Relaxed surfaces of SrAg8Ga4 (I4/mmm)

Miller indices refer to the conventional cell with roughly a = 9.6 Å, c = 5.3 Å. A slab's termination, or an adsorbate's site, needn't be the most stable one. Unless it was free, the lattice is the bulk crystal's, which may come from another functional.

A (101) slab (24 Ag, 12 Ga and 3 Sr atoms), relaxed in r2SCAN+rVV10 with the first 13 atoms held:
39
Lattice="7.1517 0 0 0.972 7.0853 0 0 0 27.9123" pbc="T T F"
Ag 5.788 5.048 12.299
Ag 2.17 1.892 12.629
Ag 4.816 0.715 13.314
Ga 6.666 2.695 13.314
Ag 1.363 4.674 13.314
Ga 3.576 6.238 13.314
Ag 4.01 3.497 13.998
Ag 0.391 0.341 14.328
Ag 3.038 0.792 15.613
Ga 5.694 1.847 15.613
Ag 1.198 2.902 15.613
Ga 2.604 5.39 15.613
Sr 6.18 5.39 15.613
Ag 0.972 0.848 7.911
Ag 6.976 6.084 7.928
Ag 5.431 1.723 8.423
Ga 7.505 3.436 8.436
Ag 2.446 5.146 8.423
Ga 4.424 6.968 8.436
Ag 5.157 4.498 9.277
Ag 2.746 2.395 9.444
Sr 0.006 0.005 10.832
Ga 3.568 0.068 11.008
Ga 0.553 3.526 11.008
Ag 4.984 2.459 11.182
Ag 3.113 4.604 11.182
Ag 3.829 3.339 16.907
Ag 0.305 0.266 17.218
Ga 4.695 1.024 17.919
Ag 6.543 3.073 17.861
Ga 1.652 4.512 17.919
Ag 3.933 6.065 17.861
Ag 2.082 1.816 18.773
Ag 6.607 5.762 19.023
Ag 6.488 1.28 19.996
Ag 2.149 6.253 19.996
Ga 3.75 0.198 20.263
Ga 0.706 3.688 20.263
Sr 4.282 3.735 20.364

A (321) slab (40 Ag, 20 Ga and 5 Sr atoms), relaxed in r2SCAN+rVV10 with the first 19 atoms held:
65
Lattice="7.1517 0 0 2.2919 13.9412 0 0 0 27.0869" pbc="T T F"
Ag 4.627 11.563 11.584
Ag 7.378 6.178 11.902
Ga 2.604 2.154 12.375
Ga 3.75 9.125 12.375
Ag 7.274 12.072 12.847
Ag 2.872 6.687 13.165
Ag 4.816 0.98 13.406
Ag 8.246 8.974 13.419
Ga 1.632 4.308 13.543
Sr 5.208 4.308 13.543
Ga 2.778 11.279 13.543
Ag 5.599 7.637 13.681
Ag 4.462 13.585 13.668
Ag 0.391 1.93 13.922
Ag 5.434 10.486 14.239
Ga 7.812 6.463 14.712
Ga 8.958 13.433 14.712
Ag 3.038 2.439 15.185
Ag 8.08 10.995 15.502
Ga 0.341 0.485 7.997
Ag 4.047 3.526 8.435
Ag 9 12.027 8.578
Ga 6.668 2.72 8.661
Sr 4.258 9.649 8.737
Ag 4.875 0.46 8.834
Ga 7.833 9.554 8.839
Ag 1.256 4.845 8.938
Ag 3.742 6.238 8.864
Ag 4.551 13.015 8.998
Ag 6.669 7.256 9.264
Ag 2.113 1.922 9.535
Ga 6.734 11.721 9.882
Ga 5.85 4.831 9.968
Ag 2.06 7.791 10.454
Ag 4.857 2.405 10.9
Ag 2.983 4.653 11.102
Ag 1.879 10.589 11.081
Ga 4.731 6.974 11.189
Ga 5.874 13.924 11.203
Ag 6.375 9.303 11.34
Sr 9.428 13.912 11.253
Ag 7.52 3.28 11.366
Ag 2.901 5.297 15.715
Ag 6.324 13.274 15.801
Ga 5.688 1.658 15.916
Sr 3.275 8.591 15.882
Ga 6.85 8.644 15.876
Ag 7.461 3.932 16.019
Ag 3.69 11.91 16.016
Ag 5.581 6.196 16.146
Ag 1.206 0.756 16.435
Ga 4.589 3.822 17.131
Ga 5.981 10.803 17.298
Ag 1.166 6.642 17.532
Ag 3.846 1.411 17.865
Ag 8.232 9.483 18.079
Ag 6.633 2.404 18.3
Ag 2.053 3.812 18.267
Ga 3.708 6.139 18.293
Ag 5.596 8.118 18.251
Ga 4.883 12.97 18.287
Sr 8.485 12.886 18.42
Ag 3.665 10.378 18.472
Ag 6.307 5.158 18.675
Ga 1.565 1.202 19.137

A (100) slab (24 Ag, 12 Ga and 3 Sr atoms), relaxed in r2SCAN+rVV10 with the first 13 atoms held:
39
Lattice="5.273 0 0 0 9.4017 0 0 0 28.1027" pbc="T T F"
Sr 0 0 12.401
Ag 2.637 2.074 12.401
Ag 0 3.301 12.401
Ag 0 6.101 12.401
Ag 2.637 7.327 12.401
Ag 2.637 4.701 13.801
Ag 2.637 0 14.475
Ga 1.318 2.35 14.751
Ga 3.955 2.35 14.751
Ga 1.318 7.051 14.751
Ga 3.955 7.051 14.751
Ag 0 4.701 15.027
Ag 0 0 15.702
Sr 2.637 4.701 7.506
Ag 0 2.527 7.693
Ag 0 6.874 7.693
Ag 2.637 1.39 7.855
Ag 2.637 8.012 7.855
Ag 0 0 8.892
Ag 0 4.701 9.652
Ga 1.313 2.372 10.079
Ga 3.96 2.372 10.079
Ga 1.313 7.03 10.079
Ga 3.96 7.03 10.079
Ag 2.637 0 10.395
Ag 2.637 4.701 10.921
Ag 2.637 1.407 17.106
Ag 0 2.587 17.109
Sr 2.637 4.701 17.072
Ag 0 6.815 17.109
Ag 2.637 7.995 17.106
Ag 0 0 18.669
Ag 0 4.701 19.207
Ga 1.32 2.355 19.521
Ga 3.953 2.355 19.521
Ga 1.32 7.047 19.521
Ga 3.953 7.047 19.521
Ag 2.637 0 19.679
Ag 2.637 4.701 20.147

A (211) slab (32 Ag, 16 Ga and 4 Sr atoms), relaxed in r2SCAN+rVV10 with the first 20 atoms held:
52
Lattice="7.1517 0 0 -2.9159 9.9123 0 0 0 28.3743" pbc="T T F"
Ag 0.226 5.84 11.966
Ag -0.746 8.985 12.142
Ag 4.816 0.433 12.202
Ag 0.391 1.235 12.927
Ga 1.632 3.636 13.121
Sr 5.208 3.636 13.121
Ga 3.75 8.592 13.121
Ag 2.872 6.036 13.314
Ag -1.552 6.838 14.039
Ag 1.094 8.199 14.099
Ag 3.038 1.432 14.275
Ga 5.694 0.497 14.764
Ga 0.66 5.454 14.764
Ag -1.718 9.475 15.254
Ag 0.226 2.709 15.429
Ag 2.872 4.069 15.49
Ag 5.599 4.871 16.215
Ga 4.722 2.315 16.408
Ga -0.312 7.272 16.408
Sr 3.264 7.272 16.408
Ag 4.149 4.145 7.974
Ga -0.411 3.194 8.166
Ga 1.669 8.016 8.401
Ag 1.202 5.349 8.763
Ag 2.119 2.493 8.85
Ag 3.752 6.672 9.018
Sr 7.137 0.034 9.571
Ga 3.478 0.057 9.568
Ag -0.609 7.528 9.609
Ga -1.355 4.996 9.853
Ag 4.828 2.339 10.018
Ag 2.966 4.56 10.835
Ag 0.289 3.164 10.863
Ag 2.015 7.764 11.137
Ga 2.593 1.749 11.468
Ga 4.737 6.779 11.475
Ag 0.97 9.636 16.611
Ag 6.601 0.591 17.327
Ag 2.129 1.865 17.336
Ag 1.082 5.02 17.51
Ga 3.709 4.221 18.01
Ga -1.212 9.135 18.158
Ag -0.745 3.13 18.594
Ag -1.685 6.44 18.642
Ag 0.979 7.694 18.838
Ag 3.66 8.519 19.463
Sr 4.239 0.937 19.839
Ga 0.656 1.058 19.762
Ag 1.993 3.3 19.831
Ga 2.755 6.053 19.836
Ag 0.197 5.305 20.303
Ag 4.687 4.385 20.439

A (321) slab (40 Ag, 20 Ga and 5 Sr atoms), relaxed in r2SCAN+rVV10 with the first 23 atoms held:
65
Lattice="7.1517 0 0 2.2919 13.9412 0 0 0 26.6142" pbc="T T F"
Ag 7.378 6.178 11.429
Ga 2.604 2.154 11.902
Ga 3.75 9.125 11.902
Ag 7.274 12.072 12.375
Ag 2.872 6.687 12.692
Ag 4.816 0.98 12.933
Ag 8.246 8.974 12.946
Ga 1.632 4.308 13.071
Sr 5.208 4.308 13.071
Ga 2.778 11.279 13.071
Ag 5.599 7.637 13.208
Ag 4.462 13.585 13.195
Ag 0.391 1.93 13.449
Ag 5.434 10.486 13.767
Ga 7.812 6.463 14.239
Ga 8.958 13.433 14.239
Ag 3.038 2.439 14.712
Ag 8.08 10.995 15.03
Ag 2.872 5.288 15.271
Ag 6.302 13.282 15.283
Ga 5.694 1.646 15.408
Sr 3.264 8.617 15.408
Ga 6.84 8.617 15.408
Ag 4.079 3.442 7.94
Ag 9.036 12.086 8.126
Ga 6.683 2.451 8.306
Sr 4.248 9.652 8.271
Ag 4.811 0.481 8.374
Ag 1.243 4.69 8.414
Ag 3.695 6.159 8.403
Ga 7.797 9.572 8.382
Ag 4.455 13.039 8.531
Ag 6.713 7.224 8.8
Ag 2.084 1.924 9.08
Ga 5.856 4.796 9.415
Ga 6.729 11.775 9.364
Ag 2.079 7.809 10
Ag 4.824 2.434 10.467
Ag 2.933 4.672 10.647
Ag 1.869 10.598 10.616
Sr 7.123 0 10.714
Ga 4.756 6.965 10.688
Ga 5.839 13.919 10.739
Ag 7.488 3.289 10.92
Ag 6.372 9.318 10.871
Ag 4.613 11.556 11.116
Ag 3.682 11.908 15.545
Ag 7.44 3.955 15.558
Ag 5.556 6.214 15.719
Ag 1.213 0.758 15.963
Ga 4.599 3.793 16.622
Ga 5.986 10.841 16.764
Ag 1.158 6.668 17.093
Ag 3.854 1.384 17.377
Ag 8.146 9.52 17.624
Ag 6.632 2.326 17.794
Ag 2.046 3.749 17.775
Ag 5.545 8.145 17.799
Ga 4.874 12.969 17.81
Sr 8.467 12.892 17.939
Ga 3.754 5.895 17.954
Ag 3.714 10.484 18.046
Ag 6.373 5.073 18.191
Ga 1.584 1.198 18.677
Ga 2.905 8.11 18.654

A (310) slab (64 Ag, 32 Ga and 8 Sr atoms), relaxed in r2SCAN+rVV10:
104
Lattice="5.273 0 0 0 29.7307 0 0 0 27.2923" pbc="T T F"
Ga 1.335 0.158 7.783
Ga 3.938 0.158 7.783
Ag 2.637 2.484 8.149
Ag 0 8.826 8.359
Ag 2.637 23.454 8.381
Ag 0 17.108 8.51
Ag 0 24.467 8.543
Ag 2.637 9.857 8.57
Sr 2.637 26.727 8.903
Ga 1.319 4.66 9.031
Ga 3.954 4.66 9.031
Ag 2.637 7.067 9.003
Sr 0 12.039 9.017
Ag 0 2.203 9.076
Ag 0 21.703 9.111
Ga 1.33 19.316 9.202
Ga 3.943 19.316 9.202
Ag 2.637 16.868 9.38
Ag 0 28.706 9.745
Ag 2.637 14.125 9.834
Ag 0 6.693 10.17
Ag 2.637 0.144 10.25
Ag 0 15.05 10.285
Ag 2.637 21.401 10.294
Ga 1.328 9.028 10.803
Ga 3.945 9.028 10.803
Ga 1.314 23.759 10.792
Ga 3.959 23.759 10.792
Ag 2.637 2.883 10.982
Ag 2.637 11.415 11.01
Ag 0 26.096 11.018
Ag 0 17.708 11.285
Ag 0 4.035 11.379
Ag 2.637 18.857 11.634
Ag 0 1.086 11.767
Sr 2.637 6.001 12.108
Ga 1.312 13.465 12.138
Ga 3.961 13.465 12.138
Ag 2.637 15.991 12.081
Ga 1.308 28.216 12.069
Ga 3.965 28.216 12.069
Ag 0 10.922 12.298
Sr 0 20.813 12.281
Ag 2.637 25.715 12.268
Ag 0 7.926 12.859
Ag 2.637 22.781 12.92
Ag 2.637 0.644 13.066
Ag 2.637 9.06 13.316
Ag 0 15.55 13.267
Ag 0 23.932 13.297
Ga 1.316 2.952 13.48
Ga 3.958 2.952 13.48
Ga 1.316 17.86 13.813
Ga 3.958 17.86 13.813
Ag 0 5.262 14.026
Ag 2.637 11.751 13.976
Ag 0 26.61 13.995
Ag 2.637 20.167 14.226
Ag 0 12.886 14.433
Ag 2.637 27.761 14.372
Sr 0 -0.001 15.011
Ag 0 9.89 14.994
Ag 2.637 24.827 15.024
Ag 2.637 4.82 15.212
Ga 1.312 7.347 15.154
Ga 3.961 7.347 15.154
Sr 2.637 14.811 15.184
Ga 1.308 22.326 15.223
Ga 3.965 22.326 15.223
Ag 0 19.725 15.525
Ag 2.637 1.955 15.659
Ag 0 16.776 15.913
Ag 0 3.103 16.008
Ag 2.637 9.396 16.282
Ag 2.637 17.929 16.31
Ag 0 24.446 16.275
Ga 1.328 11.784 16.49
Ga 3.945 11.784 16.49
Ga 1.314 26.784 16.5
Ga 3.959 26.784 16.5
Ag 0 5.761 17.008
Ag 2.637 20.668 17.042
Ag 2.637 29.141 16.999
Ag 0 14.119 17.123
Ag 2.637 6.686 17.458
Ag 0 21.836 17.547
Ag 2.637 3.943 17.912
Ga 1.33 1.496 18.091
Ga 3.943 1.496 18.091
Ag 0 18.608 18.216
Ag 0 28.839 18.181
Sr 0 8.772 18.276
Ag 2.637 13.744 18.289
Ga 1.319 16.151 18.261
Ga 3.954 16.151 18.261
Sr 2.637 23.815 18.389
Ag 2.637 10.955 18.723
Ag 0 26.075 18.749
Ag 0 3.703 18.782
Ag 0 11.985 18.933
Ag 2.637 27.088 18.911
Ag 2.637 18.327 19.144
Ga 1.335 20.653 19.51
Ga 3.938 20.653 19.51

A (110) slab (16 Ag, 8 Ga and 2 Sr atoms), relaxed in r2SCAN+rVV10 with the first 11 atoms held:
26
Lattice="5.273 0 0 2.6365 6.648 0 0 0 27.2292" pbc="T T F"
Ga 1.318 0 11.024
Ga 3.955 0 11.024
Ag 5.273 2.334 12.014
Ag 2.637 4.314 12.014
Ag 2.637 1.467 12.881
Ag 5.273 5.181 12.881
Sr 0 0 14.348
Ga 1.318 3.324 14.348
Ga 3.955 3.324 14.348
Ag 2.637 1.467 15.815
Ag 5.273 5.181 15.815
Sr 2.637 0 7.655
Ga 1.318 3.324 7.744
Ga 3.955 3.324 7.744
Ag 5.273 1.457 9.142
Ag 2.637 5.191 9.142
Ag 2.637 2.311 10.057
Ag 5.273 4.337 10.057
Ag 5.273 2.361 16.66
Ag 2.637 4.287 16.66
Ga 1.335 0 17.705
Ga 3.938 0 17.705
Ag 2.637 2.309 18.674
Ag 5.273 4.339 18.674
Ag 5.273 1.626 19.383
Ag 2.637 5.022 19.383

A (100) slab (24 Ag, 12 Ga and 3 Sr atoms), relaxed in r2SCAN+rVV10 with the first 15 atoms held:
39
Lattice="5.273 0 0 0 9.4017 0 0 0 28.828" pbc="T T F"
Ag 2.637 4.701 11.726
Ag 2.637 0 12.401
Ga 1.318 2.35 12.677
Ga 3.955 2.35 12.677
Ga 1.318 7.051 12.677
Ga 3.955 7.051 12.677
Ag 0 4.701 12.953
Ag 0 0 13.628
Ag 2.637 1.4 15.027
Ag 0 2.627 15.027
Sr 2.637 4.701 15.027
Ag 0 6.775 15.027
Ag 2.637 8.002 15.027
Ag 0 0 16.427
Ag 0 4.701 17.102
Ag 0 4.701 7.745
Ga 1.306 2.34 7.957
Ga 3.967 2.34 7.957
Ga 1.306 7.061 7.957
Ga 3.967 7.061 7.957
Ag 2.637 0 8.187
Ag 2.637 4.701 8.764
Sr 0 0 10.218
Ag 2.637 2.111 10.333
Ag 2.637 7.291 10.333
Ag 0 3.301 10.351
Ag 0 6.101 10.351
Ga 1.308 2.313 17.369
Ga 3.965 2.313 17.369
Ga 1.308 7.089 17.369
Ga 3.965 7.089 17.369
Ag 2.637 0 17.805
Ag 2.637 4.701 18.215
Ag 2.637 2.194 19.736
Ag 2.637 7.208 19.736
Ag 0 3.327 19.756
Ag 0 6.075 19.756
Sr 0 0 19.907
Ag 2.637 4.701 20.909

A (411) slab (40 Ag, 20 Ga and 5 Sr atoms), relaxed in r2SCAN+rVV10 with the first 25 atoms held:
65
Lattice="10.3323 0 0 0.2409 10.7767 0 0 0 26.4494" pbc="T T F"
Ag 9.816 5.403 11.224
Ag 7.239 6.75 11.178
Ga 7.305 4.053 11.424
Ga 7.425 9.442 11.424
Ag 4.794 2.704 11.624
Ag 7.37 1.356 11.67
Ag 1.502 2.846 11.736
Ag 1.315 7.653 11.886
Sr 0 0 12.471
Ga 5.166 0 12.471
Ga 5.287 5.388 12.471
Ag 9.258 3.124 13.055
Ag 9.071 7.93 13.205
Ag 5.779 8.073 13.317
Ag 3.203 9.421 13.271
Ga 3.148 1.335 13.517
Ga 3.268 6.724 13.517
Ag 0.757 5.374 13.717
Ag 3.334 4.027 13.763
Ag 7.798 5.517 13.829
Ag 7.611 10.323 13.979
Ga 1.13 2.67 14.564
Sr 6.296 2.67 14.564
Ga 1.25 8.059 14.564
Ag 5.221 5.794 15.148
Ag 9.277 2.349 7.905
Sr 8.293 5.502 8.29
Ga 3.181 0.073 8.352
Ag 7.217 8.701 8.926
Ag 6.726 2.631 9.079
Ag 3.584 2.671 9.118
Ag 1.06 4.088 9.12
Ga 1.094 1.345 9.16
Ga 1.148 6.713 9.292
Ag 8.779 0.06 9.528
Ag 1.31 9.447 9.457
Ag 5.477 0.217 9.657
Ag 5.245 4.87 9.794
Sr 4.239 8.056 10.166
Ga 9.484 8.087 10.242
Ga 9.386 2.716 10.429
Ag 2.908 0.417 11.031
Ag 2.759 5.293 11.09
Ag 9.22 1.316 15.251
Ag 5.071 10.614 15.254
Ag 1.793 10.764 15.4
Ga 9.507 9.349 15.581
Ga 9.514 4.075 15.828
Ag 3.862 8.156 15.765
Ag 9.638 6.701 15.886
Ag 7.076 8.04 15.935
Ag 3.387 2.253 16.127
Sr 2.263 5.318 16.847
Ga 7.487 5.397 16.824
Ga 7.611 10.768 16.821
Ag 0.811 2.321 17.201
Ag 1.302 8.519 17.163
Ag 7.868 2.616 17.381
Ag 5.325 3.957 17.391
Ga 5.278 1.331 17.671
Ga 5.4 6.698 17.745
Ag 10.135 10.76 17.762
Ag 2.782 0.033 17.909
Ag 5.575 9.483 17.884
Ga 3.443 8.153 18.506

A (211) slab (64 Ag, 32 Ga and 8 Sr atoms), relaxed in r2SCAN+rVV10:
104
Lattice="10.7794 0 0 5.1589 13.1528 0 0 0 28.5497" pbc="T T F"
Ga 5.627 1.643 7.781
Ga 10.795 1.745 7.994
Ag 3.295 5.616 8.432
Ag 8.212 1.262 8.522
Ag 7.436 5.926 8.547
Ag 11.162 12.254 8.458
Ag 15.487 12.404 8.512
Ag 5.371 7.834 8.629
Sr 2.829 0.159 9.034
Ga 1.425 3.549 9.019
Ag 9.444 3.762 9.07
Sr 10.797 6.79 9.133
Ag 6.673 10.258 9.119
Ga 6.739 3.453 9.225
Ga 14.656 9.993 9.217
Ga 9.346 10.111 9.171
Ag 4.102 3.156 9.48
Ag 12.054 9.822 9.561
Ag 13.796 7.717 10.245
Ag 5.333 5.737 10.421
Ag 7.93 7.998 10.351
Ag 13.333 12.347 10.403
Ag 5.897 1.114 10.455
Ag 10.708 1.271 10.657
Ga 2.626 5.022 10.977
Ga 8.03 5.038 10.97
Ga 5.195 11.535 11.001
Ga 10.556 11.604 11.062
Ag 8.301 2.295 11.509
Ag 10.762 4.361 11.541
Ag 5.472 8.814 11.517
Ag 2.264 2.485 11.628
Ag 7.94 10.992 11.6
Ag 10.217 9.027 11.668
Ag 4.044 0.325 12.434
Ag 12.038 6.844 12.381
Ga 9.344 6.66 12.54
Ga 1.406 0.066 12.577
Sr 5.377 3.386 12.632
Ga 3.947 6.653 12.637
Sr 13.337 9.937 12.632
Ga 11.917 13.147 12.68
Ag 6.69 6.49 12.813
Ag 14.641 13.044 12.89
Ag 5.699 10.849 13.546
Ag 10.808 2.433 13.627
Ag 8.501 4.292 13.557
Ag 8 8.973 13.599
Ag 2.511 4.47 13.808
Ag 10.467 11.018 13.828
Ga 2.674 1.72 14.28
Ga 8.057 1.701 14.251
Ga 5.302 8.236 14.299
Ga 10.685 8.217 14.269
Ag 10.848 5.467 14.742
Ag 8.051 12.072 14.722
Ag 13.33 7.504 14.923
Ag 5.359 0.963 14.951
Ag 4.858 5.645 14.993
Ag 12.818 12.241 15.004
Ag 6.669 3.446 15.737
Ag 14.656 10.046 15.66
Sr 0.022 0 15.917
Ga 9.412 3.284 15.913
Sr 7.982 6.55 15.918
Ga 6.6 9.943 15.87
Ga 4.015 3.276 16.01
Ga 11.953 9.871 15.972
Ag 9.315 9.612 16.116
Ag 1.321 3.092 16.169
Ag 3.142 0.909 16.882
Ag 11.095 7.451 16.922
Ag 10.578 12.097 16.949
Ag 7.887 1.123 17.033
Ag 2.597 5.575 17.009
Ag 5.058 7.641 17.041
Ga 7.962 11.486 17.488
Ga 13.322 11.555 17.549
Ga 5.328 4.898 17.579
Ga 10.733 4.914 17.573
Ag 13.43 8.666 17.893
Ag 8.026 4.199 18.128
Ag 7.462 8.823 18.095
Ag 5.185 10.742 18.147
Ag 5.428 1.939 18.198
Ag 10.343 2.219 18.305
Ag 1.305 0.115 18.988
Ag 9.257 6.781 19.07
Ga 6.62 6.484 19.325
Ga 14.641 13.097 19.332
Sr 2.561 3.146 19.416
Ag 11.845 12.831 19.43
Ga 9.172 12.978 19.379
Ag 3.915 6.174 19.479
Ga 11.934 6.388 19.531
Sr 10.53 9.777 19.515
Ag 7.988 2.103 19.921
Ag 5.923 4.01 20.003
Ag 5.147 8.674 20.028
Ag 13.81 10.686 20.038
Ag 10.064 4.32 20.117
Ag 7.356 10.835 20.091
Ga 13.343 8.192 20.556
Ga 7.732 8.294 20.769

A (510) slab (48 Ag, 24 Ga and 6 Sr atoms), relaxed in r2SCAN+rVV10 with the first 33 atoms held:
78
Lattice="5.273 0 0 2.6365 23.9697 0 0 0 27.1103" pbc="T T F"
Ag 5.273 15.201 11.388
Ag 2.637 16.404 11.628
Ag 2.637 23.322 11.584
Ag 5.273 4.094 11.845
Ga 1.318 6.453 12.035
Ga 3.955 6.453 12.035
Sr 5.273 18.438 12.035
Ag 2.637 8.812 12.225
Ag 2.637 20.472 12.442
Ag 2.637 13.554 12.486
Ag 5.273 21.675 12.682
Ga 1.318 11.063 12.957
Ga 3.955 11.063 12.957
Ag 2.637 0.451 13.231
Ag 5.273 8.572 13.428
Ag 5.273 1.654 13.472
Ag 5.273 13.314 13.689
Sr 2.637 3.688 13.879
Ga 3.955 15.672 13.879
Ga 6.591 15.672 13.879
Ag 2.637 18.031 14.069
Ag 5.273 5.722 14.286
Ag 2.637 22.773 14.33
Ag 2.637 6.925 14.526
Ga 3.955 20.282 14.801
Ga 6.591 20.282 14.801
Ag 2.637 9.67 15.075
Ag 5.273 10.873 15.316
Ag 5.273 17.791 15.272
Ag 5.273 22.533 15.532
Ga 1.318 0.922 15.723
Ga 3.955 0.922 15.723
Sr 2.637 12.907 15.723
Ag 2.635 20.646 7.876
Ag 5.273 21.666 7.948
Sr 2.636 23.917 8.215
Ag 2.636 2.101 8.796
Ag 5.274 14.239 8.784
Ag 5.275 18.937 8.786
Ag 5.274 3.175 9.125
Ga 6.609 16.546 9.161
Ga 3.937 16.55 9.156
Ag 5.273 5.951 9.645
Ag 2.639 14.1 9.704
Ag 2.637 7.113 9.765
Ag 2.636 18.77 9.975
Sr 5.273 9.267 10.069
Ga 3.96 21.173 10.238
Ga 6.587 21.176 10.239
Ag 5.272 23.541 10.289
Ag 2.636 4.377 10.427
Ag 2.635 11.411 10.588
Ag 5.271 12.422 10.853
Ga 1.325 1.8 11.14
Ga 3.948 1.802 11.138
Ag 5.271 3.335 15.948
Ag 5.273 14.922 16.136
Ag 5.272 7.972 16.326
Ag 2.636 16.1 16.376
Ga 1.325 5.542 16.702
Ga 3.945 5.539 16.699
Ag 2.637 18.886 16.829
Ag 2.634 3.154 17.088
Ag 5.274 20.077 17.158
Ag 2.637 7.781 17.34
Ga 1.319 10.083 17.602
Ga 3.952 10.088 17.603
Ag 5.274 12.407 17.816
Sr 2.637 22.147 17.792
Ag 2.637 0.44 17.989
Ag 5.274 1.468 18.066
Ag 5.273 17.052 18.126
Ga 3.965 14.596 18.568
Ga 6.579 14.6 18.571
Ag 2.635 12.201 18.735
Ag 2.638 16.85 19.133
Ga 3.937 19.2 19.289
Ga 6.61 19.197 19.288

A (301) slab (32 Ag, 16 Ga and 4 Sr atoms), relaxed in r2SCAN+rVV10 with the first 22 atoms held:
52
Lattice="9.4017 0 0 4.7008 9.201 0 0 0 26.176" pbc="T T F"
Ag 4.701 7.994 11.305
Ag 9.402 1.687 11.597
Ga 2.35 0.068 11.741
Ga 7.051 0.068 11.741
Sr 4.701 4.668 11.741
Ag 8.002 4.668 11.741
Ag 10.801 4.668 11.741
Ag 9.402 7.65 11.885
Ag 4.701 1.342 12.177
Ga 2.35 2.334 13.088
Ga 7.051 2.334 13.088
Ag 6.775 6.935 13.088
Ag 12.028 6.935 13.088
Ag 9.402 3.326 13.999
Ag 9.402 6.219 14.291
Sr 0 0 14.435
Ag 3.301 0 14.435
Ag 6.101 0 14.435
Ga 2.35 4.601 14.435
Ga 7.051 4.601 14.435
Ag 4.701 2.982 14.579
Ag 4.701 5.875 14.871
Ga 7.079 2.395 7.824
Ag 11.709 7.077 7.874
Ag 4.739 3.564 8.706
Sr 4.671 0.164 8.914
Ga 7.137 4.748 8.92
Ag 4.846 6.443 8.945
Ga 11.766 4.634 8.955
Ag 7.96 0.243 9.07
Ag 9.436 3.066 9.105
Ag 1.296 0.222 9.227
Ag 9.457 5.936 9.426
Ga 7.144 7.047 10.194
Ag 2.615 2.426 10.319
Ga 11.749 6.964 10.436
Ag 6.748 2.438 10.48
Ag 2.039 2.215 15.707
Ag 7.329 2.263 15.849
Ga 7.083 6.97 15.751
Ga 11.679 6.792 15.979
Ag 9.423 7.935 16.758
Ag 3.331 4.448 17.011
Ag 6.069 4.466 17.026
Ag 4.788 1.621 17.084
Ga 11.777 9.172 17.056
Ag 4.554 7.396 17.246
Sr 9.402 4.505 17.273
Ga 2.505 0.047 17.441
Ag 9.452 1.073 17.455
Ag 7.074 6.762 18.287
Ga 2.437 2.4 18.367
